Relaxed structures: amorphous La44Hf28Sr28 oxide

A learned potential made each cell by melting and quenching, and DFT then relaxed it at 0 K.

A cell of the glass, with its volume free (Hf11La18O60Sr11), relaxed in r2SCAN+rVV10:
100
Lattice="11.7212 0 0 0 11.7212 0 0 0 11.7212" pbc="T T T"
La 7.583 10.321 0.023
Hf 11.352 8.263 0.169
O 4.908 6.1 0.346
O 1.027 11.659 0.367
O 0.315 2.726 0.636
O 5.327 3.557 0.575
O 7.097 8.231 0.551
O 6.567 0.975 0.936
O 9.886 9.434 0.931
La 9.687 2.873 0.991
O 2.794 4.82 1.045
La 8.574 6.491 1.01
O 3.273 1.451 1.221
O 3.849 8.707 1.211
O 11.362 6.699 1.504
O 0.948 9.136 1.472
Sr 4.462 10.869 1.608
O 9.562 0.452 1.676
La 2.276 7.108 1.774
Hf 5 2.096 1.881
Hf 4.858 5.117 2.064
O 9.871 4.709 2.295
La 0.095 11.121 2.362
O 6.727 5.626 2.479
O 6.878 10.389 2.514
Hf 7.819 0.716 2.634
Sr 1.672 3.223 2.594
Sr 5.79 8.057 2.678
O 8.048 2.635 2.889
O 4.268 3.46 3.177
O 4.048 6.477 3.274
O 5.695 0.955 3.41
O 8.945 6.973 3.419
Hf 11.011 6.029 3.453
O 1.182 5.397 3.665
O 0.851 1.105 3.814
La 8.969 9.182 3.94
La 8.073 4.668 4.137
O 4.201 10.496 4.227
O 8.242 11.563 4.423
O 10.925 10.44 4.45
Hf 6.131 10.966 4.499
O 11.293 7.622 4.733
O 10.284 4.799 4.978
O 6.599 9.04 5.039
Sr 3.04 0.868 5.21
Sr 3.222 5.315 5.246
La 10.891 0.861 5.526
O 6.81 5.452 5.955
Hf 11.576 9.208 5.977
O 1.704 9.891 6.136
O 6.118 0.26 6.177
O 9.179 8.995 6.371
La 4.034 9.34 6.438
O 4.188 3.2 6.516
O 0.98 1.523 6.837
La 7.325 7.472 6.815
La 11.231 5.634 6.856
O 3.93 7.118 6.858
O 8.902 1.427 6.97
La 6.307 2.33 7.15
O 10.981 10.785 7.265
O 3.595 0.011 7.443
O 1.743 5.034 7.403
O 0.151 7.854 7.519
La 7.963 11.035 7.459
O 9.299 6.551 7.785
Sr 5.287 5.291 7.954
O 5.868 9.741 8.043
La 2.542 2.953 8.121
La 1.404 11.253 8.274
O 7.875 3.752 8.602
La 10.109 2.368 8.744
La 2.202 7.245 8.67
O 6.272 0.774 8.894
La 10.051 8.605 8.859
O 3.186 9.414 8.928
O 10.657 4.575 9.056
Hf 4.761 11.158 9.118
O 7.028 6.591 9.151
O 4.822 3.469 9.446
Hf 8.683 5.399 9.409
O 8.705 10.359 9.626
O 0.423 1.299 9.712
O 3.819 6.05 9.671
O 3.059 0.43 10.094
O 0.032 9.511 10.231
O 2.235 3.501 10.431
O 9.186 1.738 10.64
Sr 6.833 2.523 10.612
Sr 5.346 7.88 10.58
O 9.985 7.05 10.688
O 5.283 10.412 10.946
Hf 3.945 4.558 10.976
Sr 10.544 11.509 10.996
O 1.391 7.249 11.072
Sr 0.338 5.006 11.178
Sr 2.38 9.796 11.236
Hf 1.753 1.587 11.253
O 8.56 4.601 11.307

A cell of the glass, with its volume free (Hf11La18O60Sr11), relaxed in r2SCAN+rVV10:
100
Lattice="11.8627 0 0 0 11.8627 0 0 0 11.8627" pbc="T T T"
La 2.906 8.957 0.107
O 6.262 0.896 0.239
La 6.962 10.431 0.287
O 9.073 6.529 0.42
La 7.457 4.932 0.514
O 9.093 9.284 0.507
La 3.948 0.632 0.592
La 0.968 3.051 0.767
La 4.151 5.248 0.885
O 4.702 10.116 1.056
O 6.05 6.675 1.376
O 0.678 9.503 1.645
O 10.558 2.891 1.765
O 9.12 0.567 1.852
O 2.032 1.537 1.932
O 6.002 3.521 1.925
O 1.865 4.534 2.283
Sr 8.197 7.564 2.543
O 2.628 7.376 2.646
La 9.925 10.363 2.583
Sr 6.777 0.948 2.788
O 8.241 5.184 2.813
O 7.502 10.295 2.842
O 10.653 7.586 2.991
Sr 4.992 8.523 3.022
Sr 10.697 5.017 3.058
Hf 0.705 8.095 3.061
Sr 1.718 11.322 3.094
O 4.456 0.564 3.161
Hf 9.928 1.798 3.46
La 3.462 2.628 3.502
O 11.344 0.322 3.626
O 4.428 4.958 3.555
Hf 6.72 4.209 3.692
Hf 2.551 5.705 3.904
O 8.07 2.68 3.953
O 3.611 10.015 4.338
O 0.673 6.387 4.515
O 0.671 9.344 4.537
O 10.829 3.151 4.562
O 6.795 8.457 4.671
O 9.533 9.539 4.679
O 8.842 0.318 4.916
O 2.548 0.964 5.05
O 5.61 2.783 5.022
Hf 7.664 10.271 5.016
O 2.299 3.987 5.189
Hf 4.189 11.658 5.161
O 6.638 5.485 5.27
O 6.198 11.656 5.495
O 3.282 6.475 5.636
Sr 10.784 7.802 5.619
Sr 0.654 2.231 5.838
Sr 11.044 11.131 5.762
La 4.673 4.617 6.236
Sr 2.821 8.76 6.221
La 7.516 1.883 6.324
La 7.032 7.325 6.663
La 1.331 5.405 6.977
O 7.87 9.659 6.987
O 3.775 10.974 7.086
O 5.137 8.299 7.368
O 11.746 9.463 7.35
O 10.932 0.843 7.568
O 8.347 3.879 7.81
O 11.141 6.535 7.801
O 0.039 3.553 7.883
O 5.857 5.735 7.975
O 1.927 7.39 8.108
O 7.248 0.492 8.24
O 3.163 4.762 8.207
La 5.774 10.293 8.281
O 5.813 2.831 8.568
Hf 0.169 8.188 8.739
Sr 9.29 10.963 8.742
La 10.106 4.729 8.929
O 1.819 1.496 9.068
Hf 11.757 1.816 9.078
Hf 6.852 4.493 9.148
La 4.099 6.949 9.193
La 2.536 11.075 9.251
La 3.639 2.969 9.544
O 8.203 6.044 9.763
O 4.052 9.372 9.831
O 4.688 0.609 9.908
O 10.317 8.562 9.852
Hf 6.63 1.325 10.012
O 1.174 9.2 10.129
O 7.243 9.017 10.215
O 11.018 0.431 10.402
O 11.096 3.169 10.52
O 8.148 0.058 10.615
O 7.771 3.027 10.562
O 5.5 4.849 10.675
Hf 8.748 7.85 10.82
O 3.201 6.754 11.327
Sr 11.46 10.214 11.485
O 2.276 11.256 11.554
La 9.48 1.714 11.726
O 3.162 3.13 11.75

A cell of the glass, with its volume free (Hf12La18O63Sr12), relaxed in r2SCAN+rVV10:
105
Lattice="11.9187 0 0 0 11.9187 0 0 0 11.9187" pbc="T T T"
O 11.204 7.654 0.007
Hf 6.763 7.443 0.1
O 4.102 11.856 0.344
Hf 8.774 3.578 0.36
O 1.572 10.686 0.51
O 7.723 5.543 0.574
O 2.482 7.613 0.572
O 10.381 10.157 0.693
O 9.662 1.854 0.95
O 0.976 2.318 0.873
O 5.223 8.363 0.987
La 6.033 0.85 1.109
O 8.512 8.101 1.074
O 6.935 2.959 1.211
La 2.763 4.093 1.313
O 4.906 5.61 1.255
O 7.772 11.055 1.327
Sr 10.089 6.269 1.6
Hf 11.344 3.175 1.846
La 0.49 9.162 1.772
La 2.396 0.461 2.006
Hf 3.737 7.212 2.148
Hf 9.1 9.834 2.335
O 9.314 4.07 2.401
O 0.318 4.853 2.353
Sr 5.905 10.018 2.724
La 6.712 4.782 2.766
O 3.435 2.499 3.087
O 2.145 8.194 3.128
O 10.605 8.154 3.154
La 8.775 1.56 3.288
O 3.043 5.605 3.264
O 1.233 10.887 3.399
O 4.068 11.465 3.496
O 6.854 0.335 3.627
O 11.259 2.221 3.605
O 9.746 11.248 3.581
O 4.708 8.187 3.714
O 7.845 9.238 3.815
Sr 0.697 6.621 4.098
O 7.233 3.185 4.383
O 6.733 6.231 4.589
La 2.911 9.787 4.588
La 5.205 1.453 4.753
Sr 11.585 0.069 4.86
La 2.692 3.841 4.897
Sr 8.964 7.459 5.028
Hf 5.487 7.669 5.546
La 8.006 10.987 5.642
O 0.594 4.839 5.664
O 9.54 1.067 5.792
La 10.513 3.463 5.784
O 4.873 3.652 5.951
O 5.998 9.449 6.18
O 3.096 1.775 6.255
La 7.06 4.523 6.346
O 9.271 5.382 6.362
O 3.684 7.586 6.377
O 6.368 0.52 6.527
O 0.803 7.59 6.733
O 8.812 9.042 6.823
O 2.54 10.33 6.843
O 11.801 2.246 7.192
O 6.417 6.738 7.176
O 2.738 4.554 7.335
O 11.393 11.34 7.289
Hf 1.09 5.693 7.452
Sr 1.64 0.567 7.731
Sr 4.763 10.934 7.69
Hf 3.909 2.947 7.757
O 9.052 2.871 7.768
Hf 10.252 0.997 7.857
Hf 2.446 8.592 7.91
Sr 10.932 9.036 7.907
Sr 4.522 6.225 8.538
La 7.403 8.379 8.526
O 8.6 0.095 8.636
O 4.722 1.229 8.57
La 7.076 1.744 8.637
O 5.513 3.901 8.668
O 2.257 6.71 8.791
O 11.83 5.117 8.925
O 4.181 8.861 8.906
Sr 9.422 5.034 9.033
O 2.628 2.43 9.359
O 1.168 9.077 9.43
O 9.4 7.455 9.508
O 11.207 1.097 9.767
O 2.718 11.605 9.854
O 10.233 10.084 9.991
La 0.536 3.136 10.281
O 6.123 6.536 10.363
Hf 3.982 1.139 10.476
O 7.974 3.451 10.455
La 0.401 11.03 10.527
O 6.154 0.961 10.741
La 1.078 6.757 10.791
O 7.497 8.925 10.811
La 5.827 4.259 11.13
O 1.901 4.721 11.232
Hf 9.606 8.651 11.18
Sr 9.013 11.916 11.191
Sr 3.587 9.597 11.251
O 4.167 2.68 11.83
O 10.654 4.223 11.833

A cell of the glass, with its volume free (Hf11La18O60Sr11), relaxed in r2SCAN+rVV10:
100
Lattice="11.7161 0 0 0 11.7161 0 0 0 11.7161" pbc="T T T"
O 3.687 1.072 0.051
O 4.441 4.196 0.233
La 3.28 6.679 0.305
Sr 8.509 7.979 0.31
Hf 8.911 3.788 0.472
La 5.633 2.175 0.623
O 9.392 10.44 0.671
O 8.301 1.63 0.853
O 1.06 2.423 0.888
Hf 7.695 11.272 0.961
O 1.046 5.584 1.135
O 2.733 9.878 1.234
O 0.251 11.328 1.207
O 10.886 8.055 1.332
O 6.571 9.64 1.298
O 5.118 7.304 1.681
La 2.218 0.565 1.891
O 7.384 4.054 1.851
O 10.19 3.614 1.957
Sr 5.342 5.153 2.545
Hf 0.402 7.085 2.455
O 2.465 7.356 2.618
O 5.095 1.27 2.739
La 0.843 3.795 2.696
O 7.889 7.581 2.93
Hf 6.07 8.507 2.91
La 10.645 10.374 2.893
O 7.826 11.607 2.937
La 8.837 2.02 3.235
Hf 2.63 9.375 3.253
La 8.779 5.534 3.416
O 4.613 10.029 3.411
O 2.084 2.103 3.632
O 3.194 4.577 3.593
O 0.576 8.728 3.562
O 11.21 5.865 3.762
O 1.649 11.018 3.899
O 10.625 0.865 3.973
Hf 5.995 11.642 4.037
La 4.16 2.674 4.584
O 5.411 7.088 4.562
O 6.773 9.846 4.689
O 7.109 1.54 4.921
O 6.107 4.21 4.95
La 2.96 6.441 4.95
O 10.101 9.725 5.018
O 9.108 3.61 5.173
O 2.871 8.695 5.217
La 0.939 1.193 5.468
O 8.135 6.169 5.514
O 4.886 0.269 5.68
La 8.371 8.504 5.778
Sr 0.63 9.404 5.895
Sr 9.159 0.091 5.956
Hf 6.113 5.924 6.144
Hf 7.519 3.109 6.193
Sr 4.857 9.511 6.167
O 0.31 3.531 6.294
O 2.925 2.333 6.444
La 10.89 5.612 6.361
O 1.324 6.422 6.672
O 4.212 5.499 6.862
O 2.014 11.297 7.114
O 11.165 0.471 7.158
O 6.25 7.701 7.32
O 8.185 1.822 7.547
O 8.62 10.136 7.519
La 2.099 4.249 7.621
O 6.959 4.589 7.554
O 9.701 7.527 7.554
La 3.89 0.706 7.848
Sr 10.505 2.585 8.284
O 0.166 9.35 8.263
O 11.036 4.986 8.592
Sr 2.276 8.099 8.734
O 5.307 10.329 8.668
Hf 0.63 11.426 8.659
Hf 9.884 9.141 8.791
O 4.036 2.654 9.058
Sr 8.653 5.757 9.092
Sr 7.48 11.596 9.075
Hf 6.169 8.338 9.243
Sr 5.059 4.868 9.322
O 0.843 1.623 9.439
O 2.366 5.162 9.821
O 10.642 10.987 9.822
O 7.856 9.203 9.886
O 2.124 10.618 9.925
O 6.66 6.588 10.021
O 4.342 8.161 10.199
O 10.344 7.904 10.306
O 9.54 3.058 10.471
La 11.604 5.942 10.717
La 2.468 2.915 10.818
O 1.491 7.653 10.914
La 4.198 10.462 11.15
O 6.334 0.155 11.246
La 0.277 9.556 11.427
Sr 10.8 1.16 11.524
O 9.276 5.642 11.673

A cell of the glass, with its volume free (Hf12La18O63Sr12), relaxed in r2SCAN+rVV10:
105
Lattice="11.7959 0 0 0 11.7959 0 0 0 11.7959" pbc="T T T"
Hf 4.156 2.187 0.19
Hf 8.073 2.564 0.184
O 2.424 7.782 0.285
Sr 5.909 11.201 0.35
O 2.126 2.791 0.366
La 2.762 5.127 0.376
La 2.536 10.639 0.47
La 0.001 7.894 0.619
La 10.767 11.233 0.585
O 6.207 1.794 0.69
O 9.516 1.447 0.901
O 4.772 6.224 0.932
Sr 9.456 5.597 1.095
O 7.512 7.334 1.243
O 9.86 8.994 1.18
O 7.465 4.185 1.253
O 4.462 9.27 1.42
O 3.854 0.503 1.562
O 11.131 3.724 1.752
O 4.181 3.385 1.904
O 0.983 9.733 1.891
O 7.362 10.176 1.954
O 11.44 6.669 2.548
O 0.059 0.53 2.55
O 2.173 5.445 2.622
Hf 8.382 8.62 2.636
La 6.296 6.011 2.739
La 2.196 1.728 2.766
Sr 2.661 7.828 2.802
Hf 0.314 4.821 3.048
La 5.862 2.313 3.221
La 10.407 2.02 3.463
O 8.671 6.523 3.455
Sr 5.254 10.225 3.615
O 8.18 2.401 3.87
O 9.849 9.212 3.994
O 0.936 3.145 4.091
O 4.551 6.992 4.13
La 0.219 10.505 4.131
O 6.934 8.524 4.249
O 6.191 0.383 4.491
O 3.671 2.238 4.622
O 10.857 4.908 4.629
O 2.264 11.652 4.611
O 5.944 4.335 4.68
Sr 3.425 4.689 4.66
O 1.027 8.359 4.741
La 10.658 7.224 4.862
Sr 8.548 4.506 4.998
O 10.359 0.198 5.169
Hf 5.773 7.641 5.723
La 7.83 1.059 5.827
Sr 8.46 9.76 5.87
Hf 2.85 1.094 6.003
O 4.496 9.164 5.971
O 7.27 6.173 6.222
O 1.881 5.61 6.317
La 2.494 7.812 6.415
O 9.985 2.509 6.457
Sr 0.209 3.93 6.561
Hf 5.935 4.611 6.799
O 4.629 6.256 6.838
O 1.131 1.614 6.932
O 7.189 2.975 6.896
O 9.812 8.169 6.999
Hf 10.939 0.729 7.105
O 4.354 3.425 7.323
O 6.791 8.652 7.296
O 3.87 0.334 7.532
O 0.297 10.886 7.478
O 9.336 11.188 7.577
O 6.793 0.202 7.853
O 10.045 5.345 8.043
La 8.123 6.958 8.267
O 2.771 9.23 8.254
La 5.192 10.044 8.3
Sr 2.941 4.941 8.507
La 8.955 3.342 8.554
O 6.894 4.907 8.649
La 10.931 9.372 8.687
La 5.331 1.874 8.773
O 0.91 7.127 8.803
O 10.235 1.365 8.98
Sr 1.953 11.686 9.093
O 0.533 4.063 9.244
Hf 8.356 11.786 9.275
Hf 11.361 5.845 9.543
Hf 2.303 8.224 9.893
O 7.618 1.787 10.081
O 6.934 10.602 10.075
O 3.586 6.644 10.159
O 9.989 7.316 10.158
O 9.66 10.595 10.321
O 6.228 7.648 10.445
O 4.077 0.745 10.513
O 3.872 9.526 10.547
O 4.431 3.632 10.594
O 0.838 9.478 10.562
O 9.326 3.86 10.94
Sr 6.233 5.231 10.934
La 11.721 2.754 11.244
Sr 8.179 8.819 11.226
O 0.705 0.459 11.299
O 0.209 5.637 11.475
Hf 4.666 7.936 11.666

A cell of the glass, with its volume free (Hf11La18O60Sr11), relaxed in r2SCAN+rVV10:
100
Lattice="11.8663 0 0 0 11.8663 0 0 0 11.8663" pbc="T T T"
O 6.381 2.071 0.052
O 9.071 2.321 0.097
O 9.959 8.43 0.101
Hf 11.703 9.477 0.281
O 8.59 5.261 0.51
O 1.644 10.748 0.686
O 2.797 5.279 0.829
O 0.843 7.529 0.808
O 6.224 7.71 0.808
O 3.338 1.46 0.93
La 10.977 1.334 1.036
O 5.674 10.546 1.101
Sr 7.72 0.038 1.218
O 5.723 4.597 1.388
La 7.669 3.331 1.941
La 8.335 6.907 2.042
O 8.026 9.448 2.174
Sr 1.536 3.721 2.318
O 11.646 9.585 2.367
La 4.429 6.217 2.48
O 3.973 8.613 2.501
O 9.792 11.73 2.546
Sr 4.76 0.437 2.599
O 0.704 1.613 2.592
Hf 5.949 9.139 2.557
O 9.893 2.91 2.922
Hf 9.775 9.776 3.074
La 1.26 11.359 3.141
O 6.972 1.407 3.153
La 0.715 7.513 3.244
O 0.04 5.222 3.401
O 6.368 7.264 3.492
O 10.062 7.746 3.563
O 8.479 5.127 3.684
O 5.671 10.368 4.102
Hf 10.319 4.418 4.265
O 3.132 11.711 4.337
La 9.841 1.043 4.549
O 4.46 4.829 4.458
O 2.714 6.94 4.454
O 1.226 9.372 4.763
La 3.594 9.479 5.013
O 9.642 10.15 4.975
O 0.063 0.222 5.109
La 6.656 5.393 5.27
Sr 6.351 0.631 5.522
O 10.586 2.946 5.6
Hf 3.204 5.605 5.849
La 9.521 7.691 5.893
O 10.305 5.515 6.087
Sr 1.949 1.449 6.165
O 7.172 3.449 6.338
O 1.927 4.19 6.284
O 7.527 7.114 6.426
La 11.635 10.257 6.402
O 8.58 0.804 6.58
O 4.283 1.32 6.831
O 4.76 5.688 7.201
O 3.911 9.651 7.323
O 11.429 7.861 7.441
La 9.108 3.028 7.463
O 2.401 6.738 7.54
O 6.583 10.769 7.592
La 0.339 5.484 7.655
O 1.226 11.254 7.847
Sr 5.306 3.274 7.865
Sr 6.211 8.391 7.879
O 9.703 10.273 8.25
Hf 8.22 11.623 8.309
La 4.614 11.755 8.488
La 2.097 9.091 8.682
O 6.577 1.457 8.754
O 11.679 3.32 8.848
O 9.36 1.353 9.128
Hf 3.761 6.117 9.075
La 10.199 8.114 9.512
O 7.96 7.813 9.622
Sr 11.274 11.738 9.568
O 8.145 3.81 9.665
O 2.192 4.795 9.736
O 4.934 7.553 9.705
O 4.929 4.669 9.881
O 3.052 1.909 9.995
Hf 1.284 3.026 10.102
O 11.503 6.103 10.105
O 0.251 9.422 10.162
O 3.356 10.747 10.284
Hf 7.711 1.876 10.384
O 2.473 7.313 10.353
O 7.752 11.609 10.436
Sr 6.732 6.035 10.786
La 10.026 4.374 10.938
O 0.735 1.25 11.026
Hf 2.491 0.324 11.419
Hf 1.344 6.06 11.396
Sr 7.644 9.354 11.401
La 4.435 3.37 11.748
O 0.505 3.94 11.763
Sr 3.928 8.871 11.83
O 10.647 11.147 11.86
